Relaxed structures: Cs2PbF2Cl4

In Cs2PbF2Cl4, every Cl atom was replaced by Br or I. Each began in the structure of Cs2PbF2Cl4, and the atoms and the lattice relaxed within its symmetry.

Cs2PbF2Cl4 (I4/mmm), unstable to distortion according to a learned potential, relaxed in PBEsol (GPAW):
{"group": "I4/mmm", "cell": {"a": 7.113, "c": 10.352}, "sites": [["Cl", "8h", 0.2497, 0.2497, 0.5], ["Cs", "4d", 0, 0.5, 0.25], ["F", "4e", 0, 0, 0.2028], ["Pb", "2a", 0, 0, 0]]}

Cs2PbF2Cl4 (I4/mmm), unstable to distortion according to a learned potential, relaxed in r2SCAN (VASP):
{"group": "I4/mmm", "cell": {"a": 7.155, "c": 10.519}, "sites": [["Cl", "8h", 0.2493, 0.2493, 0], ["Cs", "4d", 0, 0.5, 0.25], ["F", "4e", 0, 0, 0.2006], ["Pb", "2a", 0, 0, 0]]}

Cs2PbF2Cl4 (I4/mmm), unstable to distortion according to a learned potential, relaxed in PBEsol+D3 (SIESTA):
{"group": "I4/mmm", "cell": {"a": 6.959, "c": 10.428}, "sites": [["Cl", "8h", 0.2418, 0.2418, 0.5], ["Cs", "4d", 0, 0.5, 0.25], ["F", "4e", 0, 0, 0.2053], ["Pb", "2a", 0, 0, 0]]}

Cs2PbF2Br4 (I4/mmm), unstable to distortion according to a learned potential, relaxed in PBEsol (GPAW):
{"group": "I4/mmm", "cell": {"a": 7.494, "c": 10.568}, "sites": [["Br", "8h", 0.2467, 0.2467, 0.5], ["Cs", "4d", 0, 0.5, 0.25], ["F", "4e", 0, 0, 0.1992], ["Pb", "2a", 0, 0, 0]]}

Cs2PbF2Br4 (I4/mmm), unstable to distortion according to a learned potential, relaxed in r2SCAN (VASP):
{"group": "I4/mmm", "cell": {"a": 7.58, "c": 10.711}, "sites": [["Br", "8h", 0.2488, 0.2488, 0.5], ["Cs", "4d", 0, 0.5, 0.25], ["F", "4e", 0, 0, 0.1975], ["Pb", "2a", 0, 0, 0]]}

Cs2PbF2Br4 (I4/mmm), unstable to distortion according to a learned potential, relaxed in PBEsol+D3 (SIESTA):
{"group": "I4/mmm", "cell": {"a": 7.353, "c": 10.618}, "sites": [["Br", "8h", 0.24, 0.24, 0.5], ["Cs", "4d", 0, 0.5, 0.25], ["F", "4e", 0, 0, 0.2022], ["Pb", "2a", 0, 0, 0]]}

Cs2PbF2I4 (I4/mmm), unstable to distortion according to a learned potential, relaxed in PBEsol (GPAW):
{"group": "I4/mmm", "cell": {"a": 8.124, "c": 10.804}, "sites": [["Cs", "4d", 0, 0.5, 0.25], ["F", "4e", 0, 0, 0.1954], ["I", "8h", 0.2454, 0.2454, 0.5], ["Pb", "2a", 0, 0, 0]]}

Cs2PbF2I4 (I4/mmm), unstable to distortion according to a learned potential, relaxed in r2SCAN (VASP):
{"group": "I4/mmm", "cell": {"a": 8.291, "c": 10.923}, "sites": [["Cs", "4d", 0, 0.5, 0.25], ["F", "4e", 0, 0, 0.1941], ["I", "8h", 0.249, 0.249, 0.5], ["Pb", "2a", 0, 0, 0]]}

Cs2PbF2I4 (I4/mmm), unstable to distortion according to a learned potential, relaxed in PBEsol+D3 (SIESTA):
{"group": "I4/mmm", "cell": {"a": 7.98, "c": 10.715}, "sites": [["Cs", "4d", 0, 0.5, 0.25], ["F", "4e", 0, 0, 0.2013], ["I", "8h", 0.2387, 0.2387, 0.5], ["Pb", "2a", 0, 0, 0]]}

Cs2PbF2Br4 (I4/mmm), held on the lattice of Cs2PbF2Cl4, relaxed in HSE06 (VASP):
{"group": "I4/mmm", "cell": {"a": 7.274, "c": 10.655}, "sites": [["Br", "8h", 0.2427, 0.2427, 0.5], ["Cs", "4d", 0, 0.5, 0.25], ["F", "4e", 0, 0, 0.1982], ["Pb", "2a", 0, 0, 0]]}

Cs2PbF2Br4 (I4/mmm), held on the lattice of Cs2PbF2Cl4, relaxed in PBEsol (GPAW):
{"group": "I4/mmm", "cell": {"a": 7.113, "c": 10.352}, "sites": [["Br", "8h", 0.2365, 0.2365, 0.5], ["Cs", "4d", 0, 0.5, 0.25], ["F", "4e", 0, 0, 0.205], ["Pb", "2a", 0, 0, 0]]}

Cs2PbF2Br4 (I4/mmm), held on the lattice of Cs2PbF2Cl4, relaxed in r2SCAN (VASP):
{"group": "I4/mmm", "cell": {"a": 7.154, "c": 10.523}, "sites": [["Br", "8h", 0.238, 0.238, 0.5], ["Cs", "4d", 0, 0.5, 0.25], ["F", "4e", 0, 0, 0.2029], ["Pb", "2a", 0, 0, 0]]}

Cs2PbF2Br4 (I4/mmm), held on the lattice of Cs2PbF2Cl4, relaxed in PBEsol+D3 (SIESTA):
{"group": "I4/mmm", "cell": {"a": 6.959, "c": 10.432}, "sites": [["Br", "8h", 0.2303, 0.2303, 0.5], ["Cs", "4d", 0, 0.5, 0.25], ["F", "4e", 0, 0, 0.2083], ["Pb", "2a", 0, 0, 0]]}
